Relaxed structures: P-6c2 BaTiSi3O9(0001) on P42/mnm TiO2(110)

2 cells of BaTiSi3O9(0001) on 4 of TiO2(110), with [1-210] along [1-10]; the film is strained by +3.0% and −2.1% in the plane and −0.2% along its normal. The learned potential PET-MAD placed the film on the substrate, for up to three pairs of terminations. DFT then relaxed up to 6 Å on each side of the interface, with the rest of the substrate held and the rest of the film rigid, and the same atoms of each slab alone.

The interface (8 Ba, 168 O, 24 Si and 56 Ti atoms), relaxed in r2SCAN+rVV10:
256
Lattice="0 6.4877 0 -11.8296 0 0 0 0 53.76" pbc="T T F"
O -11.819 6.484 7.454
O -8.862 6.484 7.454
O -5.905 6.484 7.454
O -2.947 6.484 7.454
Ti -10.333 0.003 8.516
Ti -7.375 0.003 8.516
Ti -4.418 0.003 8.516
Ti -1.461 0.003 8.516
O -10.346 2.026 8.582
O -7.389 2.026 8.582
O -4.431 2.026 8.582
O -1.474 2.026 8.582
O -10.345 4.46 8.588
O -7.387 4.46 8.588
O -4.43 4.46 8.588
O -1.473 4.46 8.588
Ti -11.826 3.245 8.909
Ti -8.869 3.245 8.909
Ti -5.911 3.245 8.909
Ti -2.954 3.245 8.909
O -8.872 0.003 9.992
O -5.915 0.003 9.992
O -2.957 0.003 9.992
O 0 0.003 9.992
O -8.872 3.242 10.707
O -5.915 3.242 10.707
O -2.957 3.242 10.707
O 0 3.242 10.707
Ti -11.818 6.487 11.844
Ti -8.861 6.487 11.844
Ti -5.903 6.487 11.844
Ti -2.946 6.487 11.844
O -10.351 1.298 11.954
O -7.394 1.298 11.954
O -4.436 1.298 11.954
O -1.479 1.298 11.954
O -10.352 5.187 11.953
O -7.394 5.187 11.953
O -4.437 5.187 11.953
O -1.48 5.187 11.953
Ti -10.351 3.243 12.065
Ti -7.394 3.243 12.065
Ti -4.437 3.243 12.065
Ti -1.479 3.243 12.065
O -8.872 3.244 13.241
O -5.915 3.244 13.241
O -2.957 3.244 13.241
O 0 3.244 13.241
O -8.872 0 13.945
O -5.915 0 13.945
O -2.957 0 13.945
O 0 0 13.945
Ti -10.351 0 15.215
Ti -7.394 0 15.215
Ti -4.436 0 15.215
Ti -1.479 0 15.215
O -10.351 1.974 15.215
O -7.394 1.974 15.215
O -4.436 1.974 15.215
O -1.479 1.974 15.215
Ti -8.872 3.244 15.215
Ti -5.915 3.244 15.215
Ti -2.957 3.244 15.215
Ti 0 3.244 15.215
O -10.351 4.514 15.215
O -7.394 4.514 15.215
O -4.436 4.514 15.215
O -1.479 4.514 15.215
O -8.872 0 16.485
O -5.915 0 16.485
O -2.957 0 16.485
O 0 0 16.485
O -8.872 3.244 17.189
O -5.915 3.244 17.189
O -2.957 3.244 17.189
O 0 3.244 17.189
Ti -8.872 0 18.458
Ti -5.915 0 18.458
Ti -2.957 0 18.458
Ti 0 0 18.458
O -10.351 1.27 18.458
O -7.394 1.27 18.458
O -4.436 1.27 18.458
O -1.479 1.27 18.458
Ti -10.351 3.244 18.458
Ti -7.394 3.244 18.458
Ti -4.436 3.244 18.458
Ti -1.479 3.244 18.458
O -10.351 5.218 18.458
O -7.394 5.218 18.458
O -4.436 5.218 18.458
O -1.479 5.218 18.458
O -8.872 3.244 19.728
O -5.915 3.244 19.728
O -2.957 3.244 19.728
O 0 3.244 19.728
O -8.872 0 20.433
O -5.915 0 20.433
O -2.957 0 20.433
O 0 0 20.433
Ti -7.437 6.477 21.629
Ti -4.362 0.003 21.659
O -10.336 1.981 21.714
O -7.386 1.978 21.705
O -4.447 1.983 21.703
O -1.496 1.985 21.708
Ti -11.81 3.247 21.689
Ti -8.852 3.237 21.734
Ti -5.901 3.232 21.678
Ti -2.942 3.259 21.704
O -10.338 4.505 21.724
O -7.384 4.503 21.718
O -4.457 4.509 21.713
O -1.488 4.51 21.718
Ti -10.351 0.001 21.786
Ti -1.444 0.014 21.757
O -5.911 0.014 22.933
O -11.824 0.011 22.963
O -2.984 0.01 22.95
O -8.839 6.487 22.951
O -0.003 3.219 23.638
O -8.807 3.213 23.749
O -3.03 3.259 23.707
O -5.935 3.202 23.775
Ti -5.906 6.441 24.712
O -1.466 1.281 24.869
Ti -10.43 3.22 24.949
Ti -4.42 3.228 24.896
O -10.361 5.19 24.863
O -7.319 5.171 24.88
O -10.289 1.247 24.968
O -4.519 1.29 24.973
Ti -7.413 3.175 25.01
Ti -1.401 3.278 24.991
O -4.456 5.218 25.016
O -1.522 5.231 24.959
Ti -8.862 6.381 25.046
Ti -11.823 0.005 25.071
Ti -2.937 0.076 25.051
O -7.346 1.24 25.083
O -0.016 3.302 26.122
O -2.875 3.122 26.322
O -9.015 3.23 26.393
O -5.986 3.337 26.418
O -8.711 6.055 26.822
O -11.788 0.09 26.863
O -3.012 0.243 26.861
O -5.007 5.309 27.892
Si -9.319 2.803 27.964
Si -2.805 3.124 27.983
Si -5.585 3.778 27.954
O -10.844 2.201 28.211
Si -3.494 5.912 28.155
Si -8.628 0.046 28.349
Si -11.404 0.665 28.318
O -8.261 1.627 28.281
O -4.349 2.784 28.384
O -2.476 4.669 28.371
O -1.776 2.353 28.916
O -10.124 6.37 28.954
O -6.616 3.517 29.135
O -9.235 3.934 29.082
O -0.687 0.165 29.347
O -7.527 5.966 29.339
O -3.526 0.31 29.474
Ba -11.75 4.283 30.212
Ti -1.982 1.064 30.406
Ba -5.839 1.203 30.408
Ti -7.84 4.38 30.392
O -3.373 1.879 31.449
O -0.551 1.938 31.482
O -7.859 2.776 31.463
O -9.283 5.061 31.471
O -6.431 5.151 31.478
O -1.895 6.011 31.506
O -10.981 0.036 32.82
O -8.375 0.658 32.821
Si -11.54 1.586 32.822
Si -8.573 2.279 32.823
O -10.199 2.562 32.821
Si -3.524 2.677 32.822
O -5.067 3.28 32.82
O -2.46 3.902 32.821
Si -5.626 4.83 32.822
Si -2.658 5.522 32.823
O -4.284 5.806 32.821
Si -9.439 5.921 32.822
O -3.394 1.821 34.171
O -0.538 1.943 34.158
O -7.824 2.774 34.161
O -9.309 5.065 34.171
O -6.453 5.187 34.158
O -1.909 6.018 34.161
Ba -5.849 1.112 35.263
Ti -1.947 1.112 35.264
Ba -11.764 4.356 35.263
Ti -7.862 4.356 35.264
O -0.546 0.282 36.372
O -3.393 0.399 36.355
O -1.907 2.696 36.366
O -6.461 3.526 36.372
O -9.307 3.643 36.355
O -7.822 5.94 36.366
Si -11.543 0.638 37.705
O -8.362 1.568 37.706
O -10.977 2.183 37.703
Si -9.433 2.787 37.703
O -4.282 2.915 37.703
Si -2.654 3.193 37.704
Si -5.628 3.882 37.705
O -2.447 4.812 37.706
O -5.062 5.427 37.703
Si -3.518 6.031 37.703
O -10.197 6.159 37.703
Si -8.569 6.437 37.704
O -0.543 0.282 39.039
O -1.907 2.694 39.041
O -6.458 3.525 39.039
O -7.822 5.938 39.041
O -3.393 0.399 39.053
O -9.308 3.643 39.053
Ba -5.851 1.115 40.15
Ti -1.949 1.112 40.145
Ba -11.766 4.358 40.15
Ti -7.864 4.356 40.145
O -7.699 2.785 41.246
O -9.314 4.983 41.204
O -3.451 1.797 41.271
O -0.62 1.984 41.258
O -6.46 5.2 41.303
O -1.907 6.073 41.328
O -10.164 2.568 42.304
O -10.968 0.035 42.405
O -8.372 0.62 42.378
Si -11.456 1.587 42.449
Si -8.567 2.228 42.469
O -2.482 3.888 42.506
Si -9.428 5.883 42.527
Si -3.579 2.707 42.576
Si -2.674 5.496 42.622
O -5.112 3.301 42.674
Si -5.683 4.873 42.682
O -4.29 5.802 42.665
O -0.259 1.949 43.907
O -8.012 2.604 43.924
O -9.329 5.114 43.902
O -3.384 1.936 43.998
O -6.496 5.248 44.014
O -1.942 5.901 44.023
Ti -1.794 1.165 44.673
Ba -5.889 1.298 44.841
Ti -7.807 4.073 45.142
Ba -11.262 4.229 45.251
O -6.522 3.28 46.007
O -1.608 1.269 46.307
O -9.143 4.129 46.295

The strained slab of P-6c2 BaTiSi3O9(0001) alone (8 Ba, 72 O, 24 Si and 8 Ti atoms), relaxed in r2SCAN+rVV10:
112
Lattice="0 6.4877 0 -11.8296 0 0 0 0 33.6" pbc="T T F"
O -0.759 0.024 7.155
O -2.906 1.542 7.157
O -7.295 5.051 7.345
O -2.622 4.754 7.368
Si -2.353 6.446 7.644
O -10.702 1.917 7.656
O -9.966 5.917 7.743
O -8.131 1.284 7.846
O -4.738 3.368 7.803
Si -3.09 3.14 7.874
Si -11.301 0.396 8.053
Si -8.348 6.074 8.074
Si -9.287 2.304 8.275
Si -5.856 4.554 8.252
O -5.164 5.916 8.606
O -2.535 0.1 9.246
O -2.266 2.84 9.283
O -9.27 3.462 9.297
O -6.591 3.674 9.427
O -11.728 0.426 9.592
O -8.061 6.015 9.649
Ba -5.766 1.177 10.226
Ti -1.893 1.225 10.525
Ba -0.026 4.462 10.545
Ti -7.831 4.385 10.655
O -3.378 1.829 11.581
O -0.538 2.027 11.638
O -7.83 2.76 11.623
O -9.384 4.982 11.661
O -6.483 5.217 11.658
O -1.885 6.109 11.679
O -10.985 0.033 12.961
O -8.379 0.655 12.962
Si -11.544 1.584 12.962
Si -8.577 2.276 12.964
O -10.202 2.56 12.962
Si -3.528 2.675 12.962
O -5.07 3.277 12.961
O -2.464 3.899 12.962
Si -5.629 4.827 12.962
Si -2.662 5.52 12.964
O -4.288 5.803 12.962
Si -9.443 5.919 12.962
O -3.398 1.819 14.311
O -0.542 1.941 14.298
O -7.828 2.772 14.302
O -9.312 5.062 14.311
O -6.457 5.184 14.298
O -1.913 6.015 14.302
Ba -5.853 1.11 15.403
Ti -1.951 1.11 15.404
Ba -11.768 4.354 15.403
Ti -7.866 4.354 15.404
O -0.55 0.28 16.512
O -3.396 0.397 16.495
O -1.911 2.694 16.506
O -6.465 3.523 16.512
O -9.311 3.641 16.495
O -7.826 5.937 16.506
Si -11.547 0.636 17.845
O -8.365 1.566 17.846
O -10.98 2.181 17.843
Si -9.436 2.785 17.844
O -4.286 2.913 17.843
Si -2.658 3.191 17.845
Si -5.632 3.88 17.845
O -2.45 4.81 17.846
O -5.066 5.425 17.843
Si -3.522 6.029 17.844
O -10.201 6.157 17.843
Si -8.573 6.435 17.845
O -0.547 0.279 19.18
O -3.397 0.397 19.193
O -1.91 2.692 19.181
O -6.462 3.523 19.18
O -9.311 3.641 19.193
O -7.825 5.936 19.181
Ba -5.854 1.112 20.29
Ti -1.952 1.11 20.286
Ba -11.769 4.356 20.29
Ti -7.867 4.354 20.286
O -9.318 4.981 21.344
O -3.455 1.794 21.412
O -0.624 1.981 21.399
O -7.703 2.783 21.386
O -6.463 5.198 21.443
O -1.911 6.071 21.469
O -10.167 2.566 22.444
O -10.972 0.033 22.546
O -8.375 0.617 22.519
Si -11.46 1.584 22.59
Si -8.57 2.226 22.61
O -2.486 3.886 22.646
Si -3.583 2.705 22.717
Si -9.432 5.881 22.668
O -5.116 3.299 22.814
Si -5.687 4.871 22.823
Si -2.677 5.494 22.762
O -4.293 5.8 22.806
O -0.263 1.947 24.047
O -9.333 5.112 24.043
O -3.387 1.934 24.139
O -8.016 2.602 24.064
O -6.5 5.246 24.155
O -1.945 5.898 24.163
Ti -1.797 1.163 24.814
Ba -5.893 1.296 24.982
Ti -7.811 4.071 25.283
Ba -11.266 4.227 25.392
O -6.525 3.278 26.148
O -1.611 1.267 26.448
O -9.147 4.126 26.435

The interface (8 Ba, 168 O, 24 Si and 56 Ti atoms), relaxed in r2SCAN+rVV10:
256
Lattice="0 6.4877 0 -11.8296 0 0 0 0 51.84" pbc="T T F"
O -11.819 6.484 6.739
O -8.862 6.484 6.739
O -5.905 6.484 6.739
O -2.947 6.484 6.739
Ti -10.333 0.003 7.801
Ti -7.375 0.003 7.801
Ti -4.418 0.003 7.801
Ti -1.461 0.003 7.801
O -10.346 2.026 7.867
O -7.389 2.026 7.867
O -4.431 2.026 7.867
O -1.474 2.026 7.867
O -10.345 4.46 7.873
O -7.387 4.46 7.873
O -4.43 4.46 7.873
O -1.473 4.46 7.873
Ti -11.826 3.245 8.195
Ti -8.869 3.245 8.195
Ti -5.911 3.245 8.195
Ti -2.954 3.245 8.195
O -8.872 0.003 9.278
O -5.915 0.003 9.278
O -2.957 0.003 9.278
O 0 0.003 9.278
O -8.872 3.242 9.992
O -5.915 3.242 9.992
O -2.957 3.242 9.992
O 0 3.242 9.992
Ti -11.818 6.487 11.13
Ti -8.861 6.487 11.13
Ti -5.903 6.487 11.13
Ti -2.946 6.487 11.13
O -10.351 1.298 11.239
O -7.394 1.298 11.239
O -4.436 1.298 11.239
O -1.479 1.298 11.239
O -10.352 5.187 11.238
O -7.394 5.187 11.238
O -4.437 5.187 11.238
O -1.48 5.187 11.238
Ti -10.351 3.243 11.35
Ti -7.394 3.243 11.35
Ti -4.437 3.243 11.35
Ti -1.479 3.243 11.35
O -8.872 3.244 12.526
O -5.915 3.244 12.526
O -2.957 3.244 12.526
O 0 3.244 12.526
O -8.872 0 13.23
O -5.915 0 13.23
O -2.957 0 13.23
O 0 0 13.23
Ti -10.351 0 14.5
Ti -7.394 0 14.5
Ti -4.436 0 14.5
Ti -1.479 0 14.5
O -10.351 1.974 14.5
O -7.394 1.974 14.5
O -4.436 1.974 14.5
O -1.479 1.974 14.5
Ti -8.872 3.244 14.5
Ti -5.915 3.244 14.5
Ti -2.957 3.244 14.5
Ti 0 3.244 14.5
O -10.351 4.514 14.5
O -7.394 4.514 14.5
O -4.436 4.514 14.5
O -1.479 4.514 14.5
O -8.872 0 15.77
O -5.915 0 15.77
O -2.957 0 15.77
O 0 0 15.77
O -8.872 3.244 16.474
O -5.915 3.244 16.474
O -2.957 3.244 16.474
O 0 3.244 16.474
Ti -8.872 0 17.744
Ti -5.915 0 17.744
Ti -2.957 0 17.744
Ti 0 0 17.744
O -10.351 1.27 17.744
O -7.394 1.27 17.744
O -4.436 1.27 17.744
O -1.479 1.27 17.744
Ti -10.351 3.244 17.744
Ti -7.394 3.244 17.744
Ti -4.436 3.244 17.744
Ti -1.479 3.244 17.744
O -10.351 5.218 17.744
O -7.394 5.218 17.744
O -4.436 5.218 17.744
O -1.479 5.218 17.744
O -8.872 3.244 19.014
O -5.915 3.244 19.014
O -2.957 3.244 19.014
O 0 3.244 19.014
O -8.872 0 19.718
O -5.915 0 19.718
O -2.957 0 19.718
O 0 0 19.718
Ti -4.492 6.46 20.895
Ti -1.388 6.475 20.908
Ti -10.258 0.015 21.019
O -10.357 1.977 21.014
O -7.387 1.979 20.984
O -4.44 1.977 20.972
O -1.473 1.983 20.956
Ti -11.799 3.249 20.967
Ti -5.89 3.229 20.987
Ti -2.927 3.208 20.997
Ti -8.83 3.257 21.045
O -10.358 4.519 21.026
O -7.377 4.511 21.013
O -4.432 4.508 21.019
O -1.498 4.511 21.005
Ti -7.347 0.006 21.134
O -2.937 0.088 22.158
O -8.851 0.009 22.305
O -5.893 0.017 22.255
O -0.048 0.011 22.264
O -5.934 3.148 23.016
O -2.97 3.143 23.007
O -8.8 3.218 22.973
O -0.059 3.218 22.96
Ti -2.949 6.426 23.887
O -4.384 5.164 23.994
O -10.365 1.247 24.186
Ti -4.394 3.135 24.195
O -10.363 5.194 24.237
Ti -7.353 3.138 24.318
Ti -10.32 3.222 24.306
Ti -1.339 3.233 24.257
O -1.562 5.201 24.301
Ti -11.774 6.45 24.265
Ti -8.8 0.02 24.417
O -1.639 1.271 24.423
O -7.394 5.186 24.446
O -7.264 1.193 24.465
O -4.365 1.185 24.458
Ti -5.783 6.294 24.605
O -8.899 3.113 25.464
O -11.818 3.191 25.474
O -5.907 3.37 25.643
O -3.328 3.431 25.765
O -0.033 0.102 26.136
O -9.127 0.019 26.228
O -5.207 5.898 26.279
Ti -4.685 4.172 26.994
Ba -2.571 1.065 27.128
Ti -10.563 0.69 27.25
Ba -8.446 4.275 27.588
O -4.654 2.562 28.114
O -3.192 4.956 28.107
O -0.163 1.664 28.201
O -9.208 1.767 28.271
O -6.01 4.718 28.396
O -10.53 5.787 28.429
O -5.142 0.489 29.547
Si -5.368 2.112 29.496
Si -2.466 4.618 29.506
O -7.739 6.324 29.524
Si -8.332 1.377 29.557
O -7.005 2.369 29.553
Si -0.338 2.457 29.575
O -1.885 3.064 29.556
O -1.115 5.587 29.619
Si -6.175 5.732 29.619
O -11.104 3.673 29.681
Si -11.345 5.276 29.726
O -4.638 2.643 30.835
O -3.316 4.995 30.827
O -0.207 1.559 30.898
O -9.158 1.695 30.91
O -6.13 4.968 31.028
O -10.565 5.757 31.035
Ti -10.571 0.925 32.022
Ba -2.643 0.925 32.021
Ba -8.558 4.169 32.021
Ti -4.656 4.169 32.022
O -9.17 0.095 33.13
O -0.186 0.212 33.113
O -10.531 2.509 33.124
O -3.255 3.339 33.13
O -6.101 3.456 33.113
O -4.616 5.753 33.124
Si -8.337 0.451 34.463
O -5.155 1.381 34.464
O -7.771 1.997 34.461
Si -6.227 2.6 34.462
O -1.076 2.728 34.461
Si -11.278 3.006 34.462
Si -2.422 3.695 34.463
O -11.07 4.625 34.464
O -1.856 5.24 34.461
Si -0.312 5.844 34.462
O -6.991 5.972 34.461
Si -5.363 6.25 34.462
O -9.167 0.095 35.797
O -0.187 0.212 35.811
O -10.53 2.507 35.799
O -3.252 3.338 35.797
O -6.101 3.456 35.811
O -4.615 5.751 35.799
Ti -10.572 0.925 36.904
Ba -2.645 0.928 36.908
Ba -8.559 4.171 36.908
Ti -4.657 4.169 36.904
O -0.189 1.632 37.996
O -9.164 1.76 38.01
O -4.617 2.59 38.01
O -6.104 4.875 37.996
O -3.249 5.003 38.01
O -10.532 5.834 38.01
O -5.169 0.471 39.343
Si -8.334 1.399 39.343
Si -5.367 2.092 39.345
O -6.993 2.375 39.343
Si -0.318 2.49 39.344
O -1.86 3.093 39.342
O -11.084 3.715 39.343
Si -2.419 4.643 39.343
Si -11.282 5.335 39.345
O -1.078 5.619 39.343
Si -6.233 5.734 39.344
O -7.775 6.336 39.342
O -0.248 1.55 40.649
O -9.201 1.83 40.63
O -4.555 2.663 40.596
O -6.098 4.842 40.7
O -3.26 5.083 40.658
O -10.544 5.837 40.703
Ti -10.505 0.992 41.647
Ba -2.783 1.005 41.717
Ti -4.603 4.226 41.794
Ba -8.315 4.291 42.33
O -10.776 2.63 42.676
O -2.723 3.454 42.668
O -9.152 0.467 42.859
O -5.377 3.031 42.951
O -5.078 5.737 43.013
O -0.112 6.479 43.094
Si -0.28 5.296 44.063
Si -8.489 1.154 44.202
O -7.547 2.453 44.195
Si -11.145 2.63 44.237
Si -2.37 3.374 44.229
O -0.964 2.441 44.529
Si -5.878 6.02 44.453
Si -5.405 2.81 44.564
O -10.946 4.307 44.56
O -1.732 4.905 44.602
O -7.539 6.288 44.56
O -5.356 1.092 44.913
O -9.991 1.698 44.965
O -3.705 2.963 45.02
O -5.817 4.435 45.093

The strained slab of P-6c2 BaTiSi3O9(0001) alone (8 Ba, 72 O, 24 Si and 8 Ti atoms), relaxed in r2SCAN+rVV10:
112
Lattice="0 6.4877 0 -11.8296 0 0 0 0 33.6" pbc="T T F"
O -11.802 0.699 7.214
O -4.372 4.237 7.173
O -9.153 6.396 7.498
Ba -2.111 0.878 8.217
Ti -10.472 0.644 8.364
Ba -8.546 4.325 8.533
Ti -4.504 4.217 8.814
O -9.182 1.84 9.499
O -4.609 2.48 9.508
O -6.106 4.971 9.497
O -2.962 5.034 9.55
O -0.172 1.656 9.614
O -10.657 5.629 9.553
Si -8.37 1.452 10.824
O -6.972 2.372 10.845
O -7.813 6.366 10.835
Si -5.358 2.054 10.892
Si -6.288 5.755 10.914
O -5.181 0.443 10.97
Si -0.296 2.452 10.972
O -1.833 3.106 11.034
Si -2.319 4.661 11.003
Si -11.242 5.277 11.002
O -11.067 3.67 11.124
O -1.012 5.628 11.141
O -9.155 1.775 12.199
O -4.601 2.615 12.196
O -6.142 4.85 12.222
O -3.305 5.033 12.211
O -10.4 5.852 12.236
O -0.199 1.568 12.307
Ti -10.555 0.929 13.344
Ba -2.627 0.929 13.343
Ba -8.542 4.173 13.343
Ti -4.64 4.173 13.344
O -0.17 0.216 14.435
O -10.515 2.513 14.446
O -6.085 3.46 14.435
O -4.6 5.756 14.446
O -9.154 0.099 14.452
O -3.239 3.342 14.452
Si -8.321 0.455 15.785
O -5.14 1.385 15.786
O -7.755 2 15.783
Si -6.211 2.604 15.784
O -1.06 2.732 15.783
Si -11.262 3.01 15.784
Si -2.406 3.699 15.785
O -11.054 4.629 15.786
O -1.84 5.244 15.783
Si -0.296 5.848 15.784
O -6.975 5.976 15.783
Si -5.347 6.254 15.784
O -9.151 0.099 17.119
O -0.171 0.216 17.133
O -10.514 2.511 17.121
O -3.236 3.342 17.119
O -6.086 3.46 17.133
O -4.599 5.755 17.121
Ti -10.556 0.929 18.226
Ba -2.629 0.931 18.23
Ba -8.543 4.175 18.23
Ti -4.641 4.173 18.226
O -0.173 1.635 19.318
O -9.148 1.763 19.332
O -4.601 2.594 19.331
O -6.088 4.879 19.318
O -3.233 5.007 19.332
O -10.516 5.838 19.331
O -5.153 0.475 20.665
Si -8.318 1.403 20.665
Si -5.351 2.095 20.667
O -6.977 2.379 20.665
Si -0.302 2.494 20.666
O -1.845 3.096 20.664
O -11.068 3.718 20.665
Si -2.404 4.647 20.665
Si -11.266 5.339 20.667
O -1.062 5.622 20.665
Si -6.217 5.738 20.666
O -7.759 6.34 20.664
O -4.54 2.666 21.918
O -0.232 1.554 21.971
O -9.185 1.834 21.952
O -6.082 4.846 22.022
O -3.244 5.087 21.98
O -10.528 5.841 22.025
Ti -10.489 0.996 22.969
Ba -2.767 1.009 23.039
Ti -4.587 4.229 23.116
Ba -8.299 4.295 23.652
O -10.76 2.634 23.998
O -2.707 3.458 23.99
O -9.136 0.471 24.181
O -5.361 3.035 24.273
O -5.062 5.74 24.335
O -0.096 6.483 24.416
Si -0.265 5.3 25.385
Si -8.473 1.158 25.524
O -7.531 2.456 25.517
Si -11.129 2.634 25.559
Si -2.354 3.378 25.551
Si -5.862 6.024 25.775
O -0.948 2.444 25.851
Si -5.389 2.814 25.886
O -10.93 4.311 25.882
O -1.716 4.909 25.924
O -7.523 6.292 25.882
O -5.34 1.095 26.235
O -9.975 1.702 26.287
O -3.689 2.967 26.342
O -5.802 4.439 26.415
